Relaxed point defects in TlGa3As4 (I-42m)

Each is one defect in a periodic cell, named by the atoms that it adds and removes. Nearby atoms may have rearranged, and its site needn't be the most stable one. Unless it was free, the lattice is the bulk crystal's, which may come from another functional.

One As vacancy (As23Ga18Tl6, charge +3), relaxed in r2SCAN:
47
Lattice="2.9055 -8.7164 -5.7991 2.9055 8.7164 -5.7991 8.7164 -2.9055 5.7991" pbc="T T T"
Ga 5.838 -2.912 -8.75
Ga 9.006 -0.357 -8.373
Ga 5.456 3.174 -8.397
As 4.418 -4.412 -7.376
As 7.138 -1.393 -7.294
As 4.423 1.314 -7.309
Ga 6.093 -5.547 -6.116
Tl 8.727 -2.958 -5.754
Tl 2.93 -2.848 -5.815
Ga 5.841 0.027 -5.782
Ga 11.601 -0.024 -5.768
Ga 5.809 5.799 -5.778
Tl 8.708 2.887 -5.734
As 10.243 -1.364 -4.256
As 4.457 -1.339 -4.293
As 4.469 4.44 -4.275
As 7.114 -4.501 -4.218
As 12.969 -4.45 -4.244
As 7.18 1.351 -4.249
Ga 2.895 0.021 -2.967
Ga 8.745 -5.85 -2.924
Ga 5.767 -2.876 -2.915
Ga 11.578 -2.909 -2.907
Ga 8.712 -0.008 -2.884
Ga 5.846 2.917 -2.915
As 10.059 -10 -1.564
As 1.615 -1.557 -1.559
As 4.31 1.495 -1.573
As 7.368 -7.33 -1.497
As 4.285 -4.268 -1.5
As 10.052 -4.285 -1.54
As 7.347 -1.568 -1.543
As 10.084 1.548 -1.538
As 7.365 4.269 -1.523
Tl 11.393 5.594 -0.266
Ga 8.695 -2.925 -0.038
Tl 5.895 0.021 -0.009
Tl 11.595 0.024 0.023
Ga 8.73 2.903 -0.03
As 10.056 -7.307 1.478
As 7.363 -4.253 1.522
As 4.325 -1.551 1.48
As 10.06 -1.563 1.485
As 7.389 1.56 1.514
Ga 8.747 -0.008 2.837
Ga 8.699 -5.792 2.891
Ga 5.823 -2.922 2.894

One As vacancy (As23Ga18Tl6, charge -3), loosely relaxed in r2SCAN:
47
Lattice="2.9055 -8.7164 -5.7991 2.9055 8.7164 -5.7991 8.7164 -2.9055 5.7991" pbc="T T T"
Ga 5.778 -2.944 -8.597
Ga 5.947 2.724 -8.588
As 7.187 -1.187 -7.568
As 4.383 1.331 -7.264
As 4.507 -4.633 -7.219
Tl 8.636 -2.76 -5.961
Ga 5.82 -0.103 -5.859
Tl 2.958 -3.019 -5.756
Ga 5.942 -6.072 -5.66
Tl 3.206 -8.449 -5.42
As 13.009 -4.502 -4.287
As 7.252 -4.413 -4.332
As 4.477 -1.403 -4.253
As 10.285 -1.374 -4.33
As 7.201 1.328 -4.345
As 4.456 4.459 -4.247
Ga 5.049 -7.309 -3.627
Ga 8.717 -5.822 -2.883
Ga 5.841 -2.965 -2.893
Ga 11.643 -2.974 -2.929
Ga 2.913 -0.08 -2.854
Ga 8.738 -0.025 -2.944
Ga 5.849 2.864 -2.946
As 7.203 -7.424 -1.784
As 10.092 -10.192 -1.464
As 10.131 -4.328 -1.499
As 4.265 -4.249 -1.466
As 7.406 -1.586 -1.53
As 4.368 1.462 -1.55
As 10.068 1.545 -1.534
As 7.336 4.268 -1.539
As 1.502 -1.532 -1.446
Ga 8.694 -8.704 -0.125
Tl 5.927 -5.84 -0.08
Ga 8.75 -2.966 0.004
Ga 2.953 -2.845 0.041
Ga 8.695 2.901 0.012
Tl 5.786 -0.168 0.088
Tl 11.585 0.008 0.055
As 10.126 -7.493 1.548
As 7.357 1.503 1.533
As 7.396 -4.314 1.55
As 10.066 -1.593 1.574
As 4.117 -1.454 1.674
Ga 5.777 -2.888 2.85
Ga 8.81 -5.848 2.924
Ga 8.676 -0.061 2.97

One As vacancy (As23Ga18Tl6, charge +1), relaxed in r2SCAN:
47
Lattice="2.9055 -8.7164 -5.7991 2.9055 8.7164 -5.7991 8.7164 -2.9055 5.7991" pbc="T T T"
Ga 5.756 -2.889 -8.804
Ga 8.87 -0.296 -8.529
Ga 5.503 3.05 -8.532
As 4.377 -4.446 -7.431
As 7.107 -1.416 -7.32
As 4.369 1.3 -7.323
Ga 5.96 -5.665 -6.103
Ga 11.627 -0.08 -5.856
Tl 8.723 -2.964 -5.793
Ga 5.792 0.003 -5.809
Tl 8.709 2.879 -5.784
Tl 3.511 -8.104 -5.198
As 13.134 -4.306 -4.413
As 7.092 -4.537 -4.277
As 4.414 -1.369 -4.305
As 10.255 -1.386 -4.279
As 7.163 1.331 -4.278
As 4.456 4.448 -4.291
Ga 8.725 -5.878 -2.957
Ga 11.621 -3.004 -2.986
Ga 5.753 -2.921 -2.95
Ga 2.819 -0.086 -2.913
Ga 8.71 -0.03 -2.908
Ga 5.83 2.911 -2.937
As 7.334 -7.377 -1.559
As 4.243 -4.31 -1.551
As 10.037 -4.299 -1.577
As 7.317 -1.579 -1.563
As 4.283 1.467 -1.62
As 10.071 1.545 -1.548
As 7.372 4.257 -1.547
As 10.218 -10.17 -1.386
As 1.445 -1.407 -1.37
Ga 2.849 -2.892 -0.058
Ga 8.687 -2.933 -0.054
Tl 11.603 -5.814 -0.042
Tl 5.851 0.021 -0.007
Tl 11.564 0.015 0.035
Ga 8.797 2.968 -0.017
As 10.002 -7.325 1.48
As 7.353 -4.269 1.515
As 4.31 -1.604 1.481
As 10.032 -1.59 1.501
As 7.414 1.565 1.484
Ga 8.631 -0.079 2.878
Ga 8.723 -5.727 2.977
Ga 5.897 -2.889 2.973

One As vacancy (As23Ga18Tl6, charge -1), relaxed in r2SCAN:
47
Lattice="2.9055 -8.7164 -5.7991 2.9055 8.7164 -5.7991 8.7164 -2.9055 5.7991" pbc="T T T"
Ga 5.749 -2.804 -8.807
Ga 8.453 0.116 -8.679
Ga 5.86 2.704 -8.628
As 4.396 -4.407 -7.482
As 7.122 -1.43 -7.281
As 4.375 1.294 -7.268
Ga 5.751 -5.86 -6.086
Tl 8.655 -3.013 -5.769
Ga 5.761 -0.068 -5.781
Ga 11.626 -0.074 -5.788
Tl 2.882 2.921 -5.754
Tl 3.785 -7.847 -5.5
As 13.201 -4.186 -4.466
As 7.006 -4.644 -4.309
As 4.404 -1.429 -4.272
As 10.235 -1.432 -4.256
As 7.18 1.328 -4.309
As 4.46 4.488 -4.277
Ga 5.851 2.913 -2.965
Ga 8.667 -5.902 -2.93
Ga 5.75 -2.997 -2.915
Ga 11.651 -3.013 -2.947
Ga 2.845 -0.089 -2.914
Ga 8.7 -0.029 -2.904
As 4.309 1.491 -1.663
As 10.033 -4.325 -1.563
As 7.311 -1.596 -1.55
As 7.372 4.278 -1.551
As 7.334 -7.447 -1.538
As 4.243 -4.332 -1.496
As 10.08 1.544 -1.535
As 10.179 -10.124 -1.419
As 1.478 -1.442 -1.379
Tl 11.573 -5.89 -0.017
Tl 5.888 -5.825 0.003
Ga 2.906 -2.868 -0.019
Ga 8.699 -2.941 -0.031
Tl 5.787 -0.01 0.005
Ga 8.833 3.027 -0.006
As 7.382 1.602 1.441
As 10.03 -1.572 1.521
As 10.119 -7.466 1.588
As 7.371 -4.258 1.568
As 4.18 -1.464 1.588
Ga 8.604 -0.012 2.859
Ga 8.777 -5.786 2.973
Ga 5.834 -2.82 2.958

One As vacancy (As23Ga18Tl6, charge -2, atomic moments summing to 0.6 μB), loosely relaxed in r2SCAN:
47
Lattice="2.9055 -8.7164 -5.7991 2.9055 8.7164 -5.7991 8.7164 -2.9055 5.7991" pbc="T T T"
Ga 5.764 -2.832 -8.779
Ga 5.88 2.609 -8.694
As 4.435 -4.446 -7.442
As 7.145 -1.387 -7.312
As 4.369 1.292 -7.251
Ga 5.707 -6.002 -5.988
Tl 8.627 -3.004 -5.781
Ga 5.763 -0.076 -5.78
Ga 11.647 -0.05 -5.781
Tl 3.613 -7.801 -5.345
As 13.171 -4.232 -4.435
As 7.014 -4.64 -4.318
As 4.405 -1.444 -4.271
As 10.239 -1.431 -4.278
As 7.195 1.325 -4.324
As 4.466 4.479 -4.289
Ga 5.859 2.903 -2.977
Ga 5.587 -8.505 -2.917
Ga 8.677 -5.873 -2.926
Ga 5.76 -3.006 -2.916
Ga 11.649 -2.995 -2.938
Ga 2.86 -0.073 -2.909
Ga 8.71 -0.039 -2.921
As 4.323 1.507 -1.663
As 10.061 -4.328 -1.556
As 7.328 -1.606 -1.558
As 7.359 4.281 -1.561
As 7.367 -7.412 -1.515
As 4.219 -4.35 -1.539
As 10.077 1.539 -1.545
As 10.152 -10.121 -1.446
As 1.468 -1.399 -1.364
Tl 11.593 -5.918 -0.019
Tl 5.876 -5.798 -0.014
Ga 2.907 -2.867 -0.04
Ga 8.718 -2.938 -0.034
Tl 5.798 -0.008 -0.02
Tl 11.596 0.016 0.045
Ga 8.811 3.011 -0.022
As 7.37 -4.252 1.55
As 10.034 -1.561 1.52
As 7.378 1.6 1.451
As 10.121 -7.443 1.615
As 4.187 -1.455 1.551
Ga 5.811 -2.817 2.925
Ga 8.62 -0.002 2.874
Ga 8.783 -5.766 2.982

One As vacancy (As23Ga18Tl6, charge -4, atomic moments summing to 0.6 μB), loosely relaxed in r2SCAN:
47
Lattice="2.9055 -8.7164 -5.7991 2.9055 8.7164 -5.7991 8.7164 -2.9055 5.7991" pbc="T T T"
Ga 5.773 -2.902 -8.62
As 7.23 -1.191 -7.568
As 4.51 -4.59 -7.255
As 4.421 1.354 -7.307
Tl 8.6 -2.802 -5.93
Ga 5.832 -0.09 -5.886
Tl 2.953 -3.012 -5.758
Tl 2.899 2.891 -5.757
Ga 5.802 -6.082 -5.617
Tl 3.204 -8.429 -5.449
As 7.222 -4.459 -4.305
As 12.996 -4.476 -4.309
As 4.497 -1.396 -4.261
As 10.288 -1.375 -4.335
As 7.201 1.328 -4.341
As 4.455 4.463 -4.244
Ga 5.002 -7.447 -3.62
Ga 3.078 -5.967 -2.913
Ga 8.705 -5.834 -2.852
Ga 5.852 -2.968 -2.88
Ga 11.644 -2.949 -2.933
Ga 8.749 -0.024 -2.945
Ga 5.837 2.856 -2.93
Ga 2.933 -0.079 -2.845
As 7.225 -7.469 -1.755
As 10.093 -10.184 -1.463
As 4.272 -4.265 -1.474
As 10.132 -4.31 -1.499
As 7.402 -1.566 -1.519
As 4.33 1.493 -1.517
As 10.078 1.544 -1.523
As 7.339 4.26 -1.538
As 1.524 -1.538 -1.439
Ga 8.7 -8.674 -0.117
Tl 5.937 -5.859 -0.093
Ga 8.754 -2.953 0.009
Ga 8.686 2.9 0.01
Ga 2.984 -2.861 0.051
Tl 5.758 -0.149 0.099
As 7.403 -4.315 1.543
As 7.351 1.508 1.539
As 10.105 -7.459 1.559
As 10.076 -1.588 1.582
As 4.14 -1.488 1.701
Ga 5.796 -2.901 2.848
Ga 8.812 -5.835 2.926
Ga 8.676 -0.05 2.972

One Ga vacancy (As24Ga17Tl6, charge -3), relaxed in r2SCAN:
47
Lattice="2.9055 -8.7164 -5.7991 2.9055 8.7164 -5.7991 8.7164 -2.9055 5.7991" pbc="T T T"
Tl 5.82 -0.006 -11.564
Ga 5.913 -2.852 -8.682
Ga 8.666 -0.087 -8.668
Ga 5.703 2.853 -8.661
As 4.467 -4.399 -7.319
As 6.998 -1.187 -7.235
As 4.607 1.181 -7.237
Tl 8.619 -2.797 -5.92
Tl 3.011 2.807 -5.916
Ga 5.806 -5.797 -5.797
Ga 5.815 5.76 -5.813
Tl 3.02 -2.789 -5.672
Tl 8.6 2.784 -5.677
As 6.96 1.144 -4.392
As 7.164 -4.408 -4.273
As 10.22 -1.345 -4.304
As 4.656 -1.172 -4.349
As 4.454 4.408 -4.282
As 4.458 -7.151 -4.247
As 12.964 -4.448 -4.24
Ga 8.652 0.075 -2.962
Ga 5.893 2.838 -2.962
Ga 8.701 -5.777 -2.886
Ga 5.726 -2.865 -2.914
Ga 11.658 -2.79 -2.884
Ga 2.978 -0.072 -2.931
Ga 11.615 2.889 -2.895
As 10.087 -10.07 -1.529
As 7.316 -7.343 -1.54
As 4.266 -4.323 -1.526
As 10.124 -4.255 -1.528
As 1.547 -1.552 -1.518
As 7.374 -1.558 -1.543
As 10.075 1.523 -1.511
As 4.264 1.565 -1.528
As 7.337 4.273 -1.522
Ga 8.69 -8.699 -0.023
Ga 8.738 -2.908 -0.015
Tl 5.827 -0.001 -0.019
Ga 8.734 2.928 -0.014
As 10.077 -7.335 1.497
As 7.359 -4.285 1.504
As 4.274 -1.562 1.509
As 10.116 -1.55 1.528
As 7.367 1.568 1.535
Ga 5.821 -2.926 2.89
Ga 8.761 0.014 2.899

One Ga vacancy (As24Ga17Tl6, charge -2, atomic moments summing to 0.6 μB), relaxed in r2SCAN:
47
Lattice="2.9055 -8.7164 -5.7991 2.9055 8.7164 -5.7991 8.7164 -2.9055 5.7991" pbc="T T T"
Tl 5.82 0.002 -11.581
Ga 5.86 -2.866 -8.7
Ga 8.677 -0.043 -8.699
Ga 5.773 2.864 -8.691
As 4.45 -4.392 -7.317
As 6.989 -1.171 -7.303
As 4.606 1.183 -7.317
Tl 8.61 -2.782 -5.859
Ga 5.826 -5.777 -5.827
Tl 3.019 2.79 -5.838
Ga 5.813 5.764 -5.813
Tl 8.607 2.788 -5.674
Tl 3.016 -2.796 -5.644
As 4.652 -1.16 -4.36
As 6.975 1.15 -4.389
As 4.478 -7.139 -4.291
As 12.964 -4.462 -4.279
As 7.152 -4.403 -4.267
As 10.23 -1.329 -4.284
As 4.474 4.416 -4.263
Ga 8.704 -5.779 -2.886
Ga 11.639 -2.867 -2.905
Ga 5.726 -2.85 -2.913
Ga 2.979 -0.082 -2.92
Ga 8.654 0.076 -2.94
Ga 5.901 2.834 -2.947
Ga 11.617 2.886 -2.884
As 10.086 -10.065 -1.534
As 7.317 -7.334 -1.536
As 4.279 -4.314 -1.519
As 10.111 -4.27 -1.51
As 1.545 -1.556 -1.514
As 7.374 -1.559 -1.539
As 10.091 1.508 -1.501
As 4.27 1.562 -1.536
As 7.327 4.289 -1.518
Ga 8.695 -8.699 -0.023
Ga 8.727 -2.912 -0.003
Tl 5.817 -0.006 -0.017
Ga 8.715 2.911 -0.01
As 10.071 -7.35 1.513
As 7.355 -4.291 1.513
As 4.269 -1.567 1.514
As 10.106 -1.567 1.545
As 7.355 1.561 1.533
Ga 5.821 -2.921 2.895
Ga 8.754 0.025 2.901

One Tl vacancy (As24Ga18Tl5, charge -3), relaxed in r2SCAN:
47
Lattice="2.9055 -8.7164 -5.7991 2.9055 8.7164 -5.7991 8.7164 -2.9055 5.7991" pbc="T T T"
Ga 5.721 -2.849 -8.78
As 4.459 -4.471 -7.352
As 7.174 -1.367 -7.361
As 4.457 1.366 -7.354
Ga 5.721 -5.894 -5.755
Tl 2.907 -2.954 -5.792
Tl 8.724 -2.904 -5.81
Ga 5.816 -0.007 -5.833
Tl 2.913 2.892 -5.777
As 4.231 -7.394 -4.52
As 13.198 -4.25 -4.485
As 7.154 -4.479 -4.292
As 4.451 -1.353 -4.269
As 10.297 -1.353 -4.28
As 7.174 1.363 -4.278
As 4.468 4.48 -4.274
Ga 5.733 -8.64 -3.016
Ga 2.987 -5.892 -3.022
Ga 11.708 -2.99 -2.988
Ga 8.715 -5.825 -2.901
Ga 5.808 -2.926 -2.907
Ga 8.744 0.005 -2.901
Ga 5.811 2.92 -2.888
Ga 2.835 -0.098 -2.815
As 7.338 -7.38 -1.549
As 4.245 -4.288 -1.545
As 10.095 -4.267 -1.539
As 7.354 -1.541 -1.522
As 4.246 1.542 -1.528
As 10.094 1.57 -1.518
As 7.398 4.272 -1.532
As 10.278 -10.273 -1.304
As 1.349 -1.343 -1.301
Ga 8.782 -8.78 -0.1
Ga 2.843 -2.842 -0.096
Tl 5.851 -5.781 -0.003
Ga 8.727 -2.916 0.001
Tl 5.794 0.015 0.041
Ga 8.803 2.978 0.063
As 10.049 -7.383 1.537
As 4.239 -1.569 1.533
As 7.395 1.558 1.537
As 7.377 -4.25 1.574
As 10.064 -1.558 1.564
Ga 8.834 -5.747 2.982
Ga 5.883 -2.788 2.974
Ga 8.622 -0.071 2.992

One interstitial As atom (As25Ga18Tl6, charge +1), loosely relaxed in r2SCAN:
49
Lattice="2.9055 -8.7164 -5.7991 2.9055 8.7164 -5.7991 8.7164 -2.9055 5.7991" pbc="T T T"
As 7.509 -0.516 -9.375
Ga 5.619 -2.991 -8.665
Ga 5.723 3.025 -8.576
As 4.338 -4.543 -7.281
As 4.365 1.46 -7.285
As 6.83 -1.4 -7.206
Tl 8.735 -2.785 -5.855
Ga 5.803 -5.831 -5.761
Tl 8.598 2.959 -5.797
Ga 5.648 0.124 -5.719
As 4.106 -6.992 -4.354
As 7.179 -4.396 -4.318
As 12.953 -4.384 -4.295
As 10.293 -1.269 -4.309
As 4.401 -1.339 -4.23
As 7.117 1.402 -4.245
As 4.415 4.523 -4.225
Ga 8.791 -5.688 -2.955
Ga 6.82 -8.87 -2.927
Ga 5.81 -2.887 -2.915
Ga 11.636 -2.828 -2.936
Ga 2.852 0.008 -2.885
Ga 8.751 0.064 -2.941
Ga 5.748 2.948 -2.883
As 9.873 -9.973 -1.718
As 10.132 -4.192 -1.554
As 7.442 -1.547 -1.625
As 7.328 4.307 -1.564
As 4.215 -4.157 -1.494
As 1.497 -1.471 -1.479
As 4.226 1.549 -1.514
As 10.044 1.622 -1.526
As 7.504 -7.156 -1.442
Tl 6.01 0.114 -0.186
Ga 8.776 -8.622 0.031
Tl 11.618 -5.762 -0.013
Ga 8.744 -2.884 -0.039
Tl 11.556 0.103 0.042
Ga 8.688 2.995 -0.02
Ga 2.863 -2.769 0.086
As 4.73 -1.729 1.294
As 7.48 -4.37 1.456
As 10.056 -1.529 1.521
As 7.384 1.615 1.498
As 10.118 -7.296 1.56
Ga 5.956 -3.115 2.82
Ga 8.67 -0.009 2.842
Ga 8.764 -5.82 2.924
Tl 8.467 -2.771 5.585

One interstitial As atom (As25Ga18Tl6, charge +3), relaxed in r2SCAN:
49
Lattice="2.9055 -8.7164 -5.7991 2.9055 8.7164 -5.7991 8.7164 -2.9055 5.7991" pbc="T T T"
Ga 5.808 -2.919 -8.693
Ga 8.57 -0.001 -8.682
Ga 5.787 2.891 -8.719
As 4.498 -4.43 -7.27
As 7.119 -1.373 -7.302
As 4.453 1.368 -7.344
Ga 5.81 -5.816 -5.775
Tl 2.924 -2.897 -5.789
Tl 8.695 -2.883 -5.799
Ga 5.773 0.008 -5.822
Tl 2.963 2.935 -5.82
Ga 11.615 -0.003 -5.719
Tl 8.545 3.029 -5.658
Tl 2.993 8.503 -5.652
As 4.426 -7.164 -4.288
As 7.159 -4.43 -4.288
As 10.24 -1.376 -4.267
As 4.454 -1.348 -4.278
As 7.123 1.324 -4.251
As 4.476 4.5 -4.282
As 12.888 -4.523 -4.221
As 8.722 -8.715 -3.013
Ga 8.71 -5.64 -2.861
Ga 5.824 -2.88 -2.946
Ga 11.603 -2.881 -2.882
Ga 2.92 0.012 -2.949
Ga 8.728 0.01 -2.926
Ga 5.799 2.921 -2.928
Ga 8.726 5.668 -2.893
As 4.277 -4.255 -1.596
As 7.42 -1.588 -1.58
As 1.549 -1.538 -1.599
As 10.105 1.52 -1.567
As 4.202 1.616 -1.582
As 10.133 -10.132 -1.491
As 7.3 -7.304 -1.493
As 10.106 -4.222 -1.466
As 7.302 4.247 -1.513
Tl 5.838 0.037 -0.291
Ga 2.851 -2.958 -0.129
Ga 8.774 2.924 -0.133
Ga 8.738 -2.874 0.013
As 10.107 -7.346 1.52
As 7.401 -4.274 1.506
As 4.244 -1.561 1.537
As 10.128 -1.523 1.495
As 7.411 1.588 1.606
Ga 8.726 -5.843 2.864
Ga 8.895 -0.015 2.937

One interstitial As atom (As25Ga18Tl6, charge -1), loosely relaxed in r2SCAN:
49
Lattice="2.9055 -8.7164 -5.7991 2.9055 8.7164 -5.7991 8.7164 -2.9055 5.7991" pbc="T T T"
Ga 5.811 2.896 -8.664
Ga 5.842 -2.853 -8.552
Ga 8.657 -0.04 -8.578
As 4.476 -4.469 -7.262
As 4.343 1.405 -7.342
As 7.181 -1.394 -7.145
Tl 8.92 -3.375 -6.175
Ga 5.608 -0.045 -5.899
Ga 5.807 -5.804 -5.674
Tl 14.485 -2.913 -5.731
Ga 11.558 -0.03 -5.736
Tl 8.666 2.966 -5.697
Ga 5.856 5.791 -5.702
Tl 3.192 2.93 -5.489
As 6.914 1.352 -4.453
As 10.148 -1.527 -4.445
As 4.44 -7.206 -4.198
As 7.148 -4.376 -4.232
As 4.359 -1.353 -4.231
As 13.006 -4.39 -4.091
As 10.096 -7.117 -3.97
As 4.622 4.522 -4.003
Ga 8.52 -0.114 -3.322
Ga 5.761 -2.885 -2.887
Ga 11.5 -2.828 -2.888
Ga 2.889 -0.035 -2.751
Ga 5.874 2.798 -2.778
Ga 8.505 -5.744 -2.736
As 9.711 1.954 -2.598
As 7.978 3.692 -1.769
As 7.311 -1.454 -1.595
As 4.23 -4.243 -1.506
As 10.034 -4.225 -1.493
As 10.053 -10.085 -1.449
As 7.263 -7.36 -1.394
As 1.534 -1.587 -1.39
As 4.263 1.538 -1.389
As 9.597 0.763 -0.558
Ga 8.808 -2.679 -0.084
Tl 11.613 -5.802 -0.029
Tl 5.865 0.031 0.122
Ga 8.77 2.792 0.435
As 7.482 -4.091 1.374
As 10.123 -7.39 1.501
As 4.297 -1.553 1.639
As 10.127 -1.552 1.689
Ga 8.9 -5.654 2.714
Ga 5.916 -2.944 2.89
Ga 8.695 -0.005 3.001

One interstitial As atom (As25Ga18Tl6, charge -3), loosely relaxed in r2SCAN:
49
Lattice="2.9055 -8.7164 -5.7991 2.9055 8.7164 -5.7991 8.7164 -2.9055 5.7991" pbc="T T T"
Ga 8.703 -0.121 -8.774
Ga 5.832 -3.041 -8.747
As 4.494 1.319 -7.461
As 7.165 -1.46 -7.379
As 4.656 -4.556 -7.234
Tl 8.762 -3.021 -5.854
Ga 5.814 -0.055 -5.905
Ga 5.956 -5.97 -5.822
Tl 8.707 2.907 -5.793
Tl 14.292 -3.275 -5.585
As 4.471 -7.293 -4.385
As 4.509 -1.411 -4.351
As 10.303 -1.376 -4.411
As 7.153 1.312 -4.357
As 4.479 4.456 -4.433
As 7.124 -4.421 -4.281
As 12.51 -4.943 -4.069
As 10.741 -6.586 -3.118
Ga 3.028 -5.855 -3.03
Ga 3.021 -0.071 -2.994
Ga 8.707 -0.112 -2.982
Ga 5.742 2.853 -3.037
Ga 11.536 -2.915 -2.926
Ga 5.914 -2.801 -2.918
Ga 8.545 -5.655 -2.775
As 10.288 1.501 -1.867
As 7.356 4.165 -1.658
As 4.333 -4.272 -1.623
As 1.584 -1.496 -1.596
As 4.372 1.434 -1.64
As 10.153 -10.186 -1.547
As 7.287 -7.386 -1.523
As 9.966 -4.077 -1.407
As 7.191 -1.303 -1.444
Ga 8.784 2.654 -0.365
Tl 11.678 -5.796 -0.187
Ga 8.789 -8.74 -0.147
Ga 2.957 -2.888 -0.146
Tl 11.626 -0.042 -0.111
Ga 8.604 -2.678 -0.01
As 7.952 0.639 0.695
Tl 5.309 0.962 0.932
As 10.197 -7.405 1.364
As 4.317 -1.611 1.429
As 7.4 -4.24 1.471
As 10.198 -1.618 1.525
Ga 8.934 -5.782 2.702
Ga 5.816 -2.92 2.841
Ga 8.922 -0.147 3.012

One interstitial As atom (As25Ga18Tl6, charge +2, atomic moments summing to 0.5 μB), loosely relaxed in r2SCAN:
49
Lattice="2.9055 -8.7164 -5.7991 2.9055 8.7164 -5.7991 8.7164 -2.9055 5.7991" pbc="T T T"
Ga 5.794 -2.9 -8.675
Ga 8.627 0.004 -8.66
Ga 5.787 2.917 -8.704
As 7.111 -1.348 -7.294
As 4.442 1.368 -7.339
As 4.482 -4.39 -7.224
Tl 8.667 -2.865 -5.771
Ga 5.767 0.021 -5.794
Ga 11.654 -0.029 -5.77
Tl 8.738 2.842 -5.816
Tl 2.948 2.941 -5.819
Ga 5.791 -5.79 -5.732
Tl 3.012 8.516 -5.619
As 10.241 -1.344 -4.277
As 7.132 1.375 -4.272
As 4.452 4.523 -4.288
As 4.437 -7.16 -4.242
As 12.875 -4.505 -4.209
As 7.151 -4.419 -4.245
As 4.435 -1.326 -4.25
Ga 5.789 2.948 -2.952
Ga 5.773 -2.891 -2.914
Ga 11.564 -2.867 -2.87
Ga 2.88 0.019 -2.925
Ga 8.703 0.029 -2.945
Ga 8.695 5.655 -2.881
Ga 8.708 -5.68 -2.848
As 7.41 -7.401 -1.568
As 1.546 -1.552 -1.576
As 7.414 -1.585 -1.588
As 10.093 1.529 -1.571
As 4.157 1.669 -1.594
As 4.299 -4.304 -1.545
As 7.268 4.253 -1.49
As 10.168 -10.184 -1.418
As 10.063 -4.2 -1.448
Tl 5.824 0.083 -0.387
Ga 2.879 -2.974 -0.139
Ga 8.777 2.933 -0.134
Tl 11.595 -5.764 0.046
Ga 8.7 -2.858 0.058
As 10.079 -7.345 1.531
As 7.347 -4.281 1.502
As 4.158 -1.574 1.532
As 10.105 -1.496 1.516
As 7.443 1.681 1.608
As 6.093 -0.259 2.464
Ga 8.703 -5.812 2.864
Ga 8.894 0 2.992

One interstitial As atom (As25Ga18Tl6, charge -2, atomic moments summing to 0.5 μB), loosely relaxed in r2SCAN:
49
Lattice="2.9055 -8.7164 -5.7991 2.9055 8.7164 -5.7991 8.7164 -2.9055 5.7991" pbc="T T T"
Ga 5.836 -3.027 -8.735
Ga 8.677 -0.092 -8.747
As 7.152 -1.438 -7.36
As 4.488 1.327 -7.443
As 4.631 -4.516 -7.215
Ga 5.805 -0.034 -5.877
Ga 5.908 -5.93 -5.8
Tl 8.768 -2.973 -5.847
Tl 14.288 -3.263 -5.576
As 4.464 -7.298 -4.383
As 10.294 -1.353 -4.38
As 4.475 4.449 -4.409
As 7.177 -4.463 -4.31
As 4.524 -1.425 -4.339
As 7.168 1.322 -4.342
As 12.524 -4.915 -4.062
As 10.737 -6.593 -3.129
Ga 3.014 -5.861 -3.025
Ga 3.006 -0.115 -2.978
Ga 5.782 2.875 -3.019
Ga 5.925 -2.866 -2.933
Ga 11.537 -2.904 -2.918
Ga 8.7 -0.086 -2.948
Ga 8.562 -5.679 -2.786
As 10.294 1.519 -1.846
As 4.274 1.521 -1.656
As 7.36 4.222 -1.659
As 7.299 -7.394 -1.552
As 4.326 -4.284 -1.627
As 1.559 -1.504 -1.579
As 10.144 -10.189 -1.529
As 7.185 -1.355 -1.459
As 9.959 -4.081 -1.419
Ga 8.815 2.753 -0.386
Tl 11.652 -5.769 -0.157
Ga 2.928 -2.913 -0.161
Ga 8.776 -8.739 -0.14
Tl 11.626 -0.04 -0.099
Tl 5.808 -5.814 -0.018
Ga 8.617 -2.685 0.003
Tl 5.425 0.627 0.603
As 8.041 0.712 0.674
As 10.192 -7.409 1.364
As 7.407 -4.252 1.459
As 4.237 -1.642 1.485
As 10.2 -1.614 1.549
Ga 8.934 -5.789 2.697
Ga 5.852 -2.913 2.828
Ga 8.917 -0.151 3.065

One interstitial Ga atom (As24Ga19Tl6, charge +3), relaxed in r2SCAN:
49
Lattice="2.9055 -8.7164 -5.7991 2.9055 8.7164 -5.7991 8.7164 -2.9055 5.7991" pbc="T T T"
Ga 5.817 -2.906 -8.718
Ga 8.574 -0.01 -8.687
Ga 5.771 2.895 -8.72
As 4.486 -4.399 -7.278
As 7.125 -1.382 -7.299
As 4.451 1.365 -7.337
Ga 5.824 -5.779 -5.795
Tl 2.921 -2.887 -5.758
Tl 8.711 -2.885 -5.793
Ga 5.773 -0.003 -5.826
Tl 2.943 2.915 -5.806
Ga 11.611 -0.006 -5.729
Tl 8.579 3.025 -5.68
Tl 3.007 8.544 -5.677
As 4.429 -7.135 -4.306
As 12.91 -4.485 -4.252
As 7.172 -4.429 -4.278
As 10.244 -1.373 -4.259
As 4.458 -1.337 -4.262
As 7.149 1.316 -4.28
As 4.473 4.476 -4.287
Ga 8.724 -8.728 -3.091
Ga 8.74 -5.66 -2.871
Ga 5.822 -2.885 -2.933
Ga 11.613 -2.878 -2.885
Ga 2.912 0.011 -2.927
Ga 8.729 0.007 -2.916
Ga 5.816 2.902 -2.945
Ga 11.617 2.877 -2.909
Ga 8.692 5.677 -2.884
As 4.276 -4.27 -1.603
As 7.416 -1.592 -1.553
As 1.552 -1.549 -1.586
As 4.218 1.603 -1.559
As 10.076 -10.087 -1.508
As 7.355 -7.358 -1.542
As 10.117 -4.224 -1.467
As 10.095 1.516 -1.544
As 7.299 4.233 -1.508
Tl 5.825 0.011 -0.256
Ga 2.872 -2.965 -0.117
Ga 8.763 2.916 -0.108
Ga 8.748 -2.883 0.024
As 10.082 -7.34 1.524
As 7.398 -4.265 1.52
As 4.219 -1.583 1.549
As 10.106 -1.519 1.522
As 7.397 1.593 1.58
Ga 8.857 0.025 2.942
